Relaxed structures from a DFT study of NiCp adsorbed on Si-terminated NiSi2(111)

They can include metastable forms and reference structures, such as a clean host or a free molecule. Learned potentials proposed many of the starting structures, and made any amorphous part.

A slab (C5H5Ni37Si72), relaxed in rev-vdW-DF2 with the first 54 atoms held:
119
Lattice="11.5344 0 0 -5.7672 9.9891 0 0 0 27.5" pbc="T T F"
Si 0 2.22 6
Si 3.845 2.22 6
Si 7.69 2.22 6
Si -1.922 5.55 6
Si 1.922 5.55 6
Si 5.767 5.55 6
Si -3.845 8.879 6
Si 0 8.879 6
Si 3.845 8.879 6
Ni 1.922 1.11 6.785
Ni 5.767 1.11 6.785
Ni 9.612 1.11 6.785
Ni 0 4.44 6.785
Ni 3.845 4.44 6.785
Ni 7.69 4.44 6.785
Ni -1.922 7.769 6.785
Ni 1.922 7.769 6.785
Ni 5.767 7.769 6.785
Si 0 0 7.57
Si 3.845 0 7.57
Si 7.69 0 7.57
Si -1.922 3.33 7.57
Si 1.922 3.33 7.57
Si 5.767 3.33 7.57
Si -3.845 6.659 7.57
Si 0 6.659 7.57
Si 3.845 6.659 7.57
Si 1.922 1.11 9.139
Si 5.767 1.11 9.139
Si 9.612 1.11 9.139
Si 0 4.44 9.139
Si 3.845 4.44 9.139
Si 7.69 4.44 9.139
Si -1.922 7.769 9.139
Si 1.922 7.769 9.139
Si 5.767 7.769 9.139
Ni 0 0 9.924
Ni 3.845 0 9.924
Ni 7.69 0 9.924
Ni -1.922 3.33 9.924
Ni 1.922 3.33 9.924
Ni 5.767 3.33 9.924
Ni -3.845 6.659 9.924
Ni 0 6.659 9.924
Ni 3.845 6.659 9.924
Si 0 2.22 10.709
Si 3.845 2.22 10.709
Si 7.69 2.22 10.709
Si -1.922 5.55 10.709
Si 1.922 5.55 10.709
Si 5.767 5.55 10.709
Si -3.845 8.879 10.709
Si 0 8.879 10.709
Si 3.845 8.879 10.709
Si -1.893 3.308 12.274
Si 1.954 3.303 12.271
Si 5.8 3.311 12.276
Si -3.81 6.639 12.274
Si 0.024 6.649 12.265
Si 3.889 6.65 12.264
Si -5.73 9.967 12.279
Si -1.894 9.971 12.281
Si 1.954 9.979 12.277
Ni 1.96 5.536 13.004
Ni 0.035 2.199 13.063
Ni 3.876 2.203 13.069
Ni 7.722 2.205 13.066
Ni -1.882 5.528 13.066
Ni 5.803 5.533 13.067
Ni -3.808 8.85 13.082
Ni 0.032 8.86 13.065
Ni 3.883 8.859 13.066
Si 0.044 4.415 13.846
Si 3.883 4.418 13.848
Si 1.959 7.753 13.845
Si 1.959 1.089 13.857
Si 5.802 1.092 13.856
Si 9.646 1.093 13.856
Si 7.728 4.42 13.857
Si -1.881 7.742 13.881
Si 5.803 7.746 13.881
Si 1.975 5.532 15.289
Si 0.037 8.851 15.45
Si 0.056 2.185 15.465
Si 3.882 2.191 15.475
Si 7.738 2.199 15.453
Si -1.857 5.513 15.452
Si 5.807 5.515 15.454
Si -3.791 8.832 15.464
Si 3.906 8.847 15.452
Ni 1.97 1.054 16.146
Ni 0.076 4.412 16.133
Ni 3.877 4.414 16.138
Ni 1.97 7.753 16.14
Ni 5.815 1.084 16.159
Ni 9.659 1.081 16.16
Ni 7.743 4.412 16.161
Ni -1.87 7.728 16.206
Ni 5.82 7.73 16.206
Si -1.853 3.311 16.904
Si 5.801 3.313 16.908
Si -3.794 6.614 16.898
Si 0.024 6.649 16.943
Si 3.916 6.664 16.95
Si -5.717 9.963 16.908
Si -1.875 9.962 16.916
Si 1.968 9.973 16.878
Si 1.961 3.242 17.041
Ni 1.973 5.591 17.551
C 1.993 3.09 19.048
H 2.666 2.26 19.297
C 2.435 4.494 19.31
H -0.039 2.166 19.435
C 0.591 3.054 19.485
H 3.475 4.771 19.468
C 1.305 5.228 19.715
C 0.186 4.316 19.828
H -0.826 4.608 20.105
H 1.32 6.249 20.093

A slab (C5H5Ni37Si72), relaxed in rev-vdW-DF2 with the first 54 atoms held:
119
Lattice="11.5344 0 0 -5.7672 9.9891 0 0 0 27.5" pbc="T T F"
Si 0 2.22 6
Si 3.845 2.22 6
Si 7.69 2.22 6
Si -1.922 5.55 6
Si 1.922 5.55 6
Si 5.767 5.55 6
Si -3.845 8.879 6
Si 0 8.879 6
Si 3.845 8.879 6
Ni 1.922 1.11 6.785
Ni 5.767 1.11 6.785
Ni 9.612 1.11 6.785
Ni 0 4.44 6.785
Ni 3.845 4.44 6.785
Ni 7.69 4.44 6.785
Ni -1.922 7.769 6.785
Ni 1.922 7.769 6.785
Ni 5.767 7.769 6.785
Si 0 0 7.57
Si 3.845 0 7.57
Si 7.69 0 7.57
Si -1.922 3.33 7.57
Si 1.922 3.33 7.57
Si 5.767 3.33 7.57
Si -3.845 6.659 7.57
Si 0 6.659 7.57
Si 3.845 6.659 7.57
Si 1.922 1.11 9.139
Si 5.767 1.11 9.139
Si 9.612 1.11 9.139
Si 0 4.44 9.139
Si 3.845 4.44 9.139
Si 7.69 4.44 9.139
Si -1.922 7.769 9.139
Si 1.922 7.769 9.139
Si 5.767 7.769 9.139
Ni 0 0 9.924
Ni 3.845 0 9.924
Ni 7.69 0 9.924
Ni -1.922 3.33 9.924
Ni 1.922 3.33 9.924
Ni 5.767 3.33 9.924
Ni -3.845 6.659 9.924
Ni 0 6.659 9.924
Ni 3.845 6.659 9.924
Si 0 2.22 10.709
Si 3.845 2.22 10.709
Si 7.69 2.22 10.709
Si -1.922 5.55 10.709
Si 1.922 5.55 10.709
Si 5.767 5.55 10.709
Si -3.845 8.879 10.709
Si 0 8.879 10.709
Si 3.845 8.879 10.709
Si -1.879 3.304 12.271
Si 1.948 3.324 12.287
Si 5.777 3.305 12.27
Si -3.816 6.659 12.275
Si 0.034 6.659 12.278
Si 3.867 6.659 12.277
Si 1.951 9.931 12.269
Si -5.732 9.974 12.284
Si -1.901 9.973 12.285
Ni 7.715 2.143 12.973
Ni -1.873 5.545 13.043
Ni 5.778 5.545 13.041
Ni 0.031 2.205 13.065
Ni 3.87 2.204 13.065
Ni 1.953 5.552 13.072
Ni -3.814 8.86 13.077
Ni 0.022 8.866 13.1
Ni 3.886 8.866 13.101
Si 7.718 4.396 13.64
Si 1.953 1.095 13.879
Si 5.781 1.096 13.9
Si 9.662 1.095 13.897
Si 0.039 4.424 13.858
Si 3.87 4.424 13.858
Si -1.898 7.758 13.891
Si 1.955 7.766 13.9
Si 5.808 7.756 13.891
Si 7.741 2.139 15.265
Si -1.877 5.529 15.427
Si 5.828 5.528 15.425
Si 0.056 2.219 15.477
Si 3.891 2.22 15.478
Si 1.974 5.561 15.457
Si -3.793 8.872 15.488
Si 0.028 8.873 15.5
Si 3.922 8.872 15.5
Ni 7.743 4.324 15.822
Ni 1.974 1.101 16.177
Ni 5.794 1.119 16.218
Ni 9.691 1.117 16.218
Ni 0.066 4.441 16.158
Ni 3.883 4.441 16.157
Ni -1.906 7.723 16.212
Ni 5.857 7.722 16.212
Ni 1.976 7.782 16.224
Si 1.972 3.331 16.912
Si 0.037 6.647 16.911
Si 3.911 6.647 16.914
Si -5.7 9.963 16.935
Si -1.891 9.966 16.934
Si -1.928 3.559 17.05
Si 5.873 3.558 17.047
Si 7.74 6.416 16.972
Si 1.972 9.953 16.995
Ni 7.739 2.174 17.515
C 7.736 5.318 18.613
C 6.479 4.38 18.748
C 8.993 4.378 18.752
C 7.041 3.104 19.333
C 8.428 3.102 19.333
H -1.732 4.835 19.341
H 5.666 4.837 19.333
H 7.735 5.992 19.492
H 6.421 2.368 19.847
H 9.046 2.368 19.851

A slab (C5H5Ni37Si72), relaxed in rev-vdW-DF2 with the first 54 atoms held:
119
Lattice="11.5344 0 0 -5.7672 9.9891 0 0 0 27.5" pbc="T T F"
Si 0 2.22 6
Si 3.845 2.22 6
Si 7.69 2.22 6
Si -1.922 5.55 6
Si 1.922 5.55 6
Si 5.767 5.55 6
Si -3.845 8.879 6
Si 0 8.879 6
Si 3.845 8.879 6
Ni 1.922 1.11 6.785
Ni 5.767 1.11 6.785
Ni 9.612 1.11 6.785
Ni 0 4.44 6.785
Ni 3.845 4.44 6.785
Ni 7.69 4.44 6.785
Ni -1.922 7.769 6.785
Ni 1.922 7.769 6.785
Ni 5.767 7.769 6.785
Si 0 0 7.57
Si 3.845 0 7.57
Si 7.69 0 7.57
Si -1.922 3.33 7.57
Si 1.922 3.33 7.57
Si 5.767 3.33 7.57
Si -3.845 6.659 7.57
Si 0 6.659 7.57
Si 3.845 6.659 7.57
Si 1.922 1.11 9.139
Si 5.767 1.11 9.139
Si 9.612 1.11 9.139
Si 0 4.44 9.139
Si 3.845 4.44 9.139
Si 7.69 4.44 9.139
Si -1.922 7.769 9.139
Si 1.922 7.769 9.139
Si 5.767 7.769 9.139
Ni 0 0 9.924
Ni 3.845 0 9.924
Ni 7.69 0 9.924
Ni -1.922 3.33 9.924
Ni 1.922 3.33 9.924
Ni 5.767 3.33 9.924
Ni -3.845 6.659 9.924
Ni 0 6.659 9.924
Ni 3.845 6.659 9.924
Si 0 2.22 10.709
Si 3.845 2.22 10.709
Si 7.69 2.22 10.709
Si -1.922 5.55 10.709
Si 1.922 5.55 10.709
Si 5.767 5.55 10.709
Si -3.845 8.879 10.709
Si 0 8.879 10.709
Si 3.845 8.879 10.709
Si -1.877 3.304 12.269
Si 1.955 3.307 12.28
Si 5.786 3.304 12.269
Si 0.047 6.649 12.271
Si 3.861 6.65 12.27
Si -3.813 6.655 12.269
Si -5.731 9.972 12.28
Si -1.891 9.971 12.279
Si 1.955 9.953 12.271
Ni 7.723 2.171 13.029
Ni -1.863 5.545 13.029
Ni 5.774 5.545 13.029
Ni 0.038 2.198 13.072
Ni 3.878 2.197 13.073
Ni 1.958 5.524 13.088
Ni -3.808 8.862 13.074
Ni 0.032 8.861 13.09
Ni 3.884 8.861 13.087
Si 7.724 4.42 13.678
Si 1.96 1.089 13.878
Si 5.804 1.092 13.879
Si 9.65 1.092 13.874
Si 0.034 4.415 13.874
Si 3.884 4.415 13.877
Si -1.888 7.746 13.879
Si 1.96 7.748 13.876
Si 5.808 7.747 13.877
Si 7.744 2.158 15.393
Si -1.841 5.532 15.393
Si 5.795 5.533 15.393
Si 0.058 2.186 15.47
Si 3.897 2.186 15.469
Si 1.977 5.507 15.477
Si -3.789 8.851 15.47
Si 0.044 8.853 15.479
Si 3.909 8.853 15.477
Ni 7.743 4.409 15.871
Ni 1.978 1.077 16.179
Ni 5.827 1.102 16.203
Ni 9.663 1.101 16.198
Ni 0.033 4.399 16.199
Ni 3.921 4.399 16.201
Ni -1.886 7.72 16.204
Ni 1.977 7.738 16.181
Ni 5.841 7.723 16.201
Si 1.977 3.299 16.917
Si 5.956 3.378 16.931
Si 9.53 3.378 16.93
Si 7.742 6.472 16.928
Si 0.042 6.621 16.907
Si 3.911 6.621 16.908
Si -5.714 9.957 16.917
Si -1.867 9.957 16.918
Si 1.977 9.972 16.907
Ni 7.737 4.413 18.284
H 6.391 2.548 20.03
H 9.094 2.554 20.03
C 7.026 3.43 20.014
C 8.455 3.433 20.014
C -2.638 4.798 20.008
C 6.579 4.793 20.008
H -1.605 5.136 20.006
H 5.545 5.127 20.008
C 7.736 5.634 20.01
H -3.8 6.721 20.032

A slab (C5H5Ni37Si72), relaxed in rev-vdW-DF2 with the first 54 atoms held:
119
Lattice="11.5344 0 0 -5.7672 9.9891 0 0 0 27.5" pbc="T T F"
Si 0 2.22 6
Si 3.845 2.22 6
Si 7.69 2.22 6
Si -1.922 5.55 6
Si 1.922 5.55 6
Si 5.767 5.55 6
Si -3.845 8.879 6
Si 0 8.879 6
Si 3.845 8.879 6
Ni 1.922 1.11 6.785
Ni 5.767 1.11 6.785
Ni 9.612 1.11 6.785
Ni 0 4.44 6.785
Ni 3.845 4.44 6.785
Ni 7.69 4.44 6.785
Ni -1.922 7.769 6.785
Ni 1.922 7.769 6.785
Ni 5.767 7.769 6.785
Si 0 0 7.57
Si 3.845 0 7.57
Si 7.69 0 7.57
Si -1.922 3.33 7.57
Si 1.922 3.33 7.57
Si 5.767 3.33 7.57
Si -3.845 6.659 7.57
Si 0 6.659 7.57
Si 3.845 6.659 7.57
Si 1.922 1.11 9.139
Si 5.767 1.11 9.139
Si 9.612 1.11 9.139
Si 0 4.44 9.139
Si 3.845 4.44 9.139
Si 7.69 4.44 9.139
Si -1.922 7.769 9.139
Si 1.922 7.769 9.139
Si 5.767 7.769 9.139
Ni 0 0 9.924
Ni 3.845 0 9.924
Ni 7.69 0 9.924
Ni -1.922 3.33 9.924
Ni 1.922 3.33 9.924
Ni 5.767 3.33 9.924
Ni -3.845 6.659 9.924
Ni 0 6.659 9.924
Ni 3.845 6.659 9.924
Si 0 2.22 10.709
Si 3.845 2.22 10.709
Si 7.69 2.22 10.709
Si -1.922 5.55 10.709
Si 1.922 5.55 10.709
Si 5.767 5.55 10.709
Si -3.845 8.879 10.709
Si 0 8.879 10.709
Si 3.845 8.879 10.709
Si -1.89 3.311 12.279
Si 1.955 3.294 12.271
Si 5.804 3.312 12.28
Si -3.812 6.637 12.28
Si 0.02 6.634 12.269
Si 3.89 6.633 12.269
Si -5.719 9.979 12.271
Si -1.905 9.979 12.27
Si 1.954 9.985 12.269
Ni 1.957 5.501 13.029
Ni 0.007 8.875 13.029
Ni 3.905 8.874 13.029
Ni 0.032 2.201 13.09
Ni 3.885 2.202 13.087
Ni 7.727 2.203 13.074
Ni -1.889 5.526 13.073
Ni 5.806 5.527 13.072
Ni -3.809 8.854 13.088
Si 1.957 7.75 13.678
Si 1.96 1.088 13.876
Si 5.809 1.088 13.877
Si 9.647 1.087 13.879
Si 0.038 4.422 13.879
Si 3.884 4.422 13.874
Si 7.728 4.418 13.878
Si -1.882 7.744 13.877
Si 5.802 7.745 13.874
Si 1.978 5.488 15.393
Si 0.029 8.862 15.393
Si 3.928 8.862 15.392
Si 0.046 2.194 15.479
Si 3.91 2.193 15.477
Si 7.746 2.192 15.469
Si -1.869 5.515 15.469
Si 5.827 5.515 15.47
Si -3.789 8.837 15.477
Ni 1.977 7.739 15.87
Ni 1.978 1.078 16.181
Ni 5.842 1.063 16.201
Ni 9.65 1.061 16.203
Ni 0.061 4.432 16.203
Ni 3.897 4.431 16.198
Ni 7.747 4.407 16.179
Ni -1.844 7.728 16.201
Ni 5.802 7.729 16.199
Si -1.866 3.298 16.918
Si 1.978 3.313 16.907
Si 5.821 3.297 16.917
Si -3.789 6.629 16.917
Si 0.191 6.708 16.932
Si 3.764 6.707 16.929
Si 1.977 9.802 16.927
Si -5.724 9.95 16.907
Si -1.855 9.95 16.908
Ni 1.974 7.744 18.283
H 7.693 0.065 20.029
H 0.677 5.852 20.036
H 3.378 5.918 20.028
C 1.291 6.748 20.017
C 2.72 6.783 20.012
C 0.814 8.1 20.012
C 3.131 8.156 20.002
H -0.227 8.411 20.015
H 4.156 8.518 19.996
C 1.952 8.967 20.008
